Relaxed structures from a DFT study of the reaction C4H9S* → C4H8 + SH* at a full inhibitor layer of butanethiol (bound by BuSH + OH* → C4H9S* + H2O; 4.1 per nm²) on amorphous MoO3 with 4.1 OH per nm² (a model of molybdenum's native oxide)

They can include metastable forms and reference structures, such as a clean host or a free molecule. Learned potentials proposed many of the starting structures, and made any amorphous part.

A slab (C24H54Mo24O69S6), relaxed in r2SCAN+rVV10 with the first 43 atoms held:
177
Lattice="13 0 0 -6.5 11.2583 0 0 0 32.5" pbc="T T F"
O -2.151 4.494 6
O -0.95 9.185 7.229
O 8.567 1.091 7.396
Mo -2.117 4.834 7.626
O -1.539 6.527 7.747
O 6.435 5.624 7.984
O 9.152 5.327 8.115
O -0.499 4.087 8.322
O 10.257 3.019 8.43
O 5.813 8.746 8.506
O 2.169 2.164 8.592
O 3.189 4.625 8.637
Mo -1.074 8.255 8.609
O 0.763 7.199 8.722
Mo 8.963 1.84 8.828
O 2.924 8.847 8.979
O 7.749 3.328 9.081
Mo 7.602 5.463 9.164
O -2.623 8.65 9.317
O 4.824 2.537 9.488
Mo 2.947 3.269 9.6
O 0.022 9.267 9.84
O 9.829 0.616 9.915
O -0.38 1.605 9.937
O 7.693 7.056 9.885
Mo 1.635 8.255 9.87
Mo -0.291 3.282 9.985
O -5.095 9.765 10.029
O 7.378 1.193 10.089
Mo 6.277 8.704 10.109
O -2.503 11.09 10.23
Mo 6.331 2.698 10.397
O 1.331 3.843 10.587
O 6.424 4.612 10.554
O -1.199 6.78 10.633
O 5.244 7.024 10.683
O 5.21 9.742 10.908
Mo -3.538 9.984 10.949
O 9.081 5.018 10.977
O -1.529 3.874 11.064
O 2.178 7.141 11.236
O 3.85 4.557 11.278
O 2.118 9.838 11.312
O 3.046 2.066 11.519
Mo 9.008 0.252 11.625
O 9.067 2.463 11.743
Mo 4.887 5.776 11.89
O -2.718 8.586 11.938
O 5.972 2.458 12.058
Mo 9.661 4.061 12.305
Mo -1.514 7.235 12.254
O 7.326 8.293 12.373
O -4.075 10.874 12.376
O 10.302 0.206 12.684
O 7.498 0.504 12.813
O 0.139 7.749 12.758
O 0.779 1.869 12.923
O 6.15 5.142 13.032
O -2.129 5.747 12.955
O 3.918 6.668 13.098
Mo 2.708 1.623 13.165
Mo 1.954 7.127 13.222
O 11.107 3.104 13.521
O 8.605 4.438 13.641
O 4.56 0.817 13.655
Mo 6.287 1.22 13.969
O 3.11 3.019 14.012
O 1.486 5.709 14.01
Mo 7.154 8.439 14.089
Mo -0.523 2.197 14.189
O -1.931 8.098 14.363
O 2.204 8.361 14.351
O 5.658 9.367 14.393
O 6.595 2.91 14.611
O 6.975 6.8 14.792
O 1.973 0.623 14.942
Mo 6.649 4.817 14.88
O -4.424 9.112 14.908
O 11.901 0.725 15.012
O 6.657 0.336 15.354
O 0.22 3.15 15.36
O 3.077 10.794 15.465
O 5.156 4.91 15.612
Mo 4.621 10.323 15.896
Mo -2.442 8.236 16.005
O 7.756 4.814 16.316
H 3.127 5.771 16.33
O -3.341 6.605 16.272
S -2.224 10.698 16.443
Mo -4.739 11.049 16.521
S 4.241 8.131 16.598
H 1.867 8.278 16.626
O 6.629 10.322 16.613
H 1.492 5.366 16.728
S 9.602 2.662 16.777
O -1.057 7.973 16.933
S -1.165 4.969 17.053
H 2.948 3.43 17.217
Mo 9.531 4.949 17.199
C 2.472 5.549 17.176
H 8.028 1.021 17.297
H 7.292 2.617 17.402
C 2.608 8.096 17.408
H 7.679 7.004 17.527
O 1.729 1.005 17.694
C 8.157 2.023 17.71
H 6.634 8.388 17.733
H -0.999 2.725 17.753
H 0.548 3.57 17.821
C 3.002 4.303 17.871
S -4.086 9.011 17.92
H -0.411 11.026 17.883
S 4.152 11.126 18.047
C -0.503 3.642 18.098
C 2.407 6.76 18.107
C 7.509 7.888 18.142
H 2.585 8.944 18.102
C -1.44 10.733 18.114
H 4.049 4.446 18.159
H -1.425 9.712 18.49
H 1.433 6.801 18.611
H 4.515 1.452 18.792
H 2.441 4.074 18.784
O 9.187 5.015 18.841
H 3.159 6.657 18.897
H 5.215 9.241 18.968
C 4.413 0.41 19.114
H 6.303 5.671 19.094
H 6.247 10.668 19.113
H 3.342 0.212 19.17
C 8.327 2.01 19.236
C 5.227 10.302 19.245
H 5.224 7.024 19.292
H 9.32 2.384 19.504
H 8.302 0.97 19.58
C -0.681 3.816 19.593
C 7.296 7.505 19.597
H 6.278 2.445 19.74
H 7.314 3.854 19.664
C 6.114 6.551 19.719
H -1.746 3.885 19.84
H -0.453 1.71 19.917
H -0.222 4.756 19.918
C 7.277 2.814 19.992
H 8.198 7.032 19.997
H 1.024 2.612 20.131
H 7.118 8.405 20.197
H 2.645 10.084 20.247
C -0.052 2.64 20.335
C 5.006 0.209 20.506
H 6.09 0.364 20.485
C 4.713 10.494 20.666
H 3.563 8.681 20.756
H -1.648 10.424 20.803
H 11.081 0.302 20.878
C 3.415 9.75 20.952
H 4.492 2.182 21.249
H 5.017 5.416 21.213
C 5.842 6.13 21.155
H 5.493 10.14 21.352
C 4.36 1.134 21.528
C 7.506 2.74 21.494
H 3.285 0.945 21.59
H 6.724 5.661 21.596
H 7.505 1.703 21.842
C -0.306 2.691 21.834
H 8.474 3.175 21.756
H 5.582 6.993 21.774
H -1.378 2.681 22.05
H 6.736 3.275 22.051
H 0.146 1.84 22.347
H 0.108 3.602 22.273
C 2.928 9.959 22.378
H 4.785 0.997 22.524
H 1.993 9.429 22.564
H 2.758 11.02 22.578
H 3.665 9.602 23.102

A slab (C20H46Mo24O69S6), relaxed in r2SCAN+rVV10 with the first 43 atoms held:
165
Lattice="13 0 0 -6.5 11.2583 0 0 0 32.5" pbc="T T F"
O -2.151 4.494 6
O -0.95 9.185 7.229
O 8.567 1.091 7.396
Mo -2.117 4.834 7.626
O -1.539 6.527 7.747
O 6.435 5.624 7.984
O 9.152 5.327 8.115
O -0.499 4.087 8.322
O 10.257 3.019 8.43
O 5.813 8.746 8.506
O 2.169 2.164 8.592
O 3.189 4.625 8.637
Mo -1.074 8.255 8.609
O 0.763 7.199 8.722
Mo 8.963 1.84 8.828
O 2.924 8.847 8.979
O 7.749 3.328 9.081
Mo 7.602 5.463 9.164
O -2.623 8.65 9.317
O 4.824 2.537 9.488
Mo 2.947 3.269 9.6
O 0.022 9.267 9.84
O 9.829 0.616 9.915
O -0.38 1.605 9.937
O 7.693 7.056 9.885
Mo 1.635 8.255 9.87
Mo -0.291 3.282 9.985
O -5.095 9.765 10.029
O 7.378 1.193 10.089
Mo 6.277 8.704 10.109
O -2.503 11.09 10.23
Mo 6.331 2.698 10.397
O 1.331 3.843 10.587
O 6.424 4.612 10.554
O -1.199 6.78 10.633
O 5.244 7.024 10.683
O 5.21 9.742 10.908
Mo -3.538 9.984 10.949
O 9.081 5.018 10.977
O -1.529 3.874 11.064
O 2.178 7.141 11.236
O 3.85 4.557 11.278
O 2.118 9.838 11.312
O 3.047 2.064 11.502
Mo 9.006 0.252 11.619
O 9.062 2.462 11.724
Mo 4.892 5.772 11.892
O -2.731 8.576 11.929
O 5.97 2.46 12.059
Mo 9.663 4.053 12.296
Mo -1.518 7.232 12.256
O 7.294 8.3 12.384
O -4.079 10.879 12.372
O 10.302 0.21 12.673
O 7.494 0.506 12.805
O 0.132 7.74 12.77
O 0.788 1.904 12.918
O -2.131 5.742 12.958
O 6.144 5.139 13.053
O 3.928 6.671 13.099
Mo 2.715 1.633 13.153
Mo 1.961 7.153 13.234
O 11.099 3.07 13.498
O 4.554 0.799 13.636
O 8.605 4.417 13.635
Mo 6.276 1.211 13.955
O 3.149 3.028 13.984
O 1.519 5.758 14.077
Mo 7.137 8.418 14.102
Mo -0.543 2.149 14.169
O -1.959 8.136 14.345
O 2.237 8.415 14.318
O 5.585 9.248 14.446
O 6.569 2.901 14.619
O 7.064 6.77 14.793
O 11.924 0.609 14.893
O 1.977 0.658 14.937
Mo 6.688 4.796 14.891
O -4.469 9.16 14.897
O 6.648 0.323 15.335
O 0.139 3.062 15.407
O 3.117 10.821 15.441
O 5.213 4.96 15.655
H 4.554 7.379 15.716
Mo 4.64 10.301 15.909
Mo -2.468 8.286 15.988
O 7.832 4.771 16.303
O -3.358 6.651 16.258
S -2.232 10.741 16.439
Mo -4.738 11.104 16.523
O 6.617 10.399 16.624
S 9.815 2.704 16.748
S 4.178 8.121 16.773
O -1.087 8.01 16.914
H 7.447 2.466 16.982
S -1.092 5.103 16.984
H 8.315 0.949 17.126
Mo 9.611 4.988 17.176
C 8.294 1.983 17.472
O 1.747 1.065 17.689
H 7.682 7.02 17.742
H -0.615 2.931 17.756
H 6.624 8.41 17.849
H 0.765 4.019 17.886
S -4.083 9.067 17.907
H -0.435 11.189 17.864
S 4.088 11.031 18.024
C -0.299 3.92 18.11
C -1.431 10.804 18.102
C 7.523 7.961 18.27
H -1.325 9.778 18.449
H 4.319 1.447 18.795
O 9.28 5.058 18.821
H 7.099 3.943 18.899
H 6.288 11.132 18.939
C 8.202 2.1 18.997
C 4.362 0.405 19.129
H 3.327 0.077 19.237
H 6.109 2.545 19.233
H 5.487 9.591 19.27
C 5.352 10.676 19.264
H 8.071 1.1 19.425
H 9.149 2.473 19.399
C 7.071 3.01 19.467
C -0.586 4.088 19.588
H 6.281 5.907 19.675
H 5.281 7.337 19.667
H -1.643 3.878 19.786
C 7.397 7.741 19.771
H -0.41 5.124 19.893
H 0.19 2.128 20.023
C 6.175 6.899 20.125
H 8.303 7.257 20.15
H 1.346 3.413 20.255
H 7.332 8.713 20.276
H 6.095 0.577 20.415
C 0.295 3.147 20.409
C 5.038 0.303 20.493
H 11.139 0.991 20.546
H 2.894 10.408 20.464
C 4.891 11.185 20.623
H -1.484 10.516 20.819
C 7.171 3.311 20.954
H 4.366 2.231 21.218
H 8.091 3.861 21.168
C 3.708 10.417 21.197
H 6.332 3.914 21.304
H 3.996 9.37 21.342
H 5.743 11.123 21.312
C 4.345 1.183 21.524
H 7.185 2.39 21.544
H 3.297 0.893 21.635
C 5.986 6.779 21.63
C -0.041 3.184 21.892
H 5.111 6.175 21.879
H -1.078 2.887 22.068
H 6.857 6.316 22.1
H 5.851 7.764 22.086
H 0.086 4.19 22.299
H 9.386 0.791 22.358
H 4.822 1.111 22.503
H 0.6 2.51 22.464
C 3.212 11.016 22.505
H 2.369 10.454 22.909
H 4.002 11.025 23.26
